Relaxed crystal structures

ThAsBr (Pmmn), relaxed in r2SCAN+rVV10:
{"group": "Pmmn", "origin": 2, "cell": {"a": 5.702, "b": 4.402, "c": 7.922}, "sites": [["Th", "2b", 0.25, 0.75, 0.1529], ["As", "2a", 0.25, 0.25, 0.9111], ["Br", "2a", 0.25, 0.25, 0.4084]]}

BaAuBr (P-3m1), relaxed in r2SCAN+rVV10:
{"group": "P-3m1", "cell": {"a": 4.804, "c": 10.373}, "sites": [["Ba", "2c", 0, 0, 0.2076], ["Au", "2d", "1/3", "2/3", 0.9802], ["Br", "2d", "1/3", "2/3", 0.3628]]}

BaIn2Br4 (Pmmn), relaxed in r2SCAN+rVV10:
{"group": "Pmmn", "origin": 2, "cell": {"a": 4.758, "b": 4.788, "c": 20.278}, "sites": [["Ba", "2a", 0.25, 0.25, 0.105], ["In", "2a", 0.25, 0.25, 0.704], ["In", "2b", 0.25, 0.75, 0.5831], ["Br", "2b", 0.25, 0.75, 0.0003], ["Br", "2a", 0.25, 0.25, 0.8488], ["Br", "2a", 0.25, 0.25, 0.2677], ["Br", "2b", 0.25, 0.75, 0.4395]]}

Tl2BaBr4 (Pmmn), relaxed in r2SCAN+rVV10:
{"group": "Pmmn", "origin": 2, "cell": {"a": 4.672, "b": 4.899, "c": 20.598}, "sites": [["Ba", "2a", 0.25, 0.25, 0.1035], ["Tl", "2a", 0.25, 0.25, 0.7074], ["Tl", "2b", 0.25, 0.75, 0.5816], ["Br", "2b", 0.25, 0.75, 0.0022], ["Br", "2a", 0.25, 0.25, 0.8531], ["Br", "2a", 0.25, 0.25, 0.2673], ["Br", "2b", 0.25, 0.75, 0.4332]]}

BaIn2Br4 (Pmn21), relaxed in r2SCAN+rVV10:
{"group": "Pmn2_1", "cell": {"a": 4.738, "b": 20.09, "c": 4.887}, "sites": [["Ba", "2a", 0, 0.1052, 0], ["In", "2a", 0, 0.4125, 0.3814], ["In", "2a", 0, 0.6992, 0.0772], ["Br", "2a", 0, 0.2694, 0.9744], ["Br", "2a", 0, 0.5595, 0.4793], ["Br", "2a", 0, 0.8469, 1.0003], ["Br", "2a", 0, 1.0016, 0.5007]]}

BaIn2Br4 (Pmmn), relaxed in r2SCAN+rVV10:
{"group": "Pmmn", "origin": 2, "cell": {"a": 8.479, "b": 4.776, "c": 11.868}, "sites": [["Ba", "2a", 0.25, 0.25, 0.9237], ["In", "4f", 0.4849, 0.25, 0.3946], ["Br", "4f", 0.503, 0.25, 0.132], ["Br", "2a", 0.25, 0.25, 0.6544], ["Br", "2b", 0.25, 0.75, 0.339]]}

BaIn2Br4 (P21/m), relaxed in r2SCAN+rVV10:
{"group": "P2_1/m", "cell": {"a": 4.869, "b": 4.745, "c": 20.152, "beta": 91.33}, "sites": [["Ba", "2e", 0.2592, 0.25, 0.105], ["In", "2e", 0.1501, 0.25, 0.7004], ["In", "2e", 0.6745, 0.25, 0.4127], ["Br", "2e", 0.7499, 0.25, 1.0013], ["Br", "2e", 0.2357, 0.25, 0.8476], ["Br", "2e", 0.2505, 0.25, 0.269], ["Br", "2e", 0.7326, 0.25, 0.5604]]}

BaIn2Br4 (C2), relaxed in r2SCAN+rVV10:
{"group": "C2", "cell": {"a": 6.795, "b": 6.796, "c": 20.396, "beta": 98.67}, "sites": [["Ba", "4c", 0.2021, 0, 0.895], ["In", "4c", 0.1516, 0.4657, 0.7007], ["In", "4c", 0.2409, 0.3038, 0.4131], ["Br", "2a", 0, 0.2498, 0], ["Br", "2a", 0, 0.7495, 0], ["Br", "4c", 0.1159, 0.0117, 0.7312], ["Br", "4c", 0.1808, 0.4999, 0.8477], ["Br", "4c", 0.2126, 0.757, 0.4402]]}
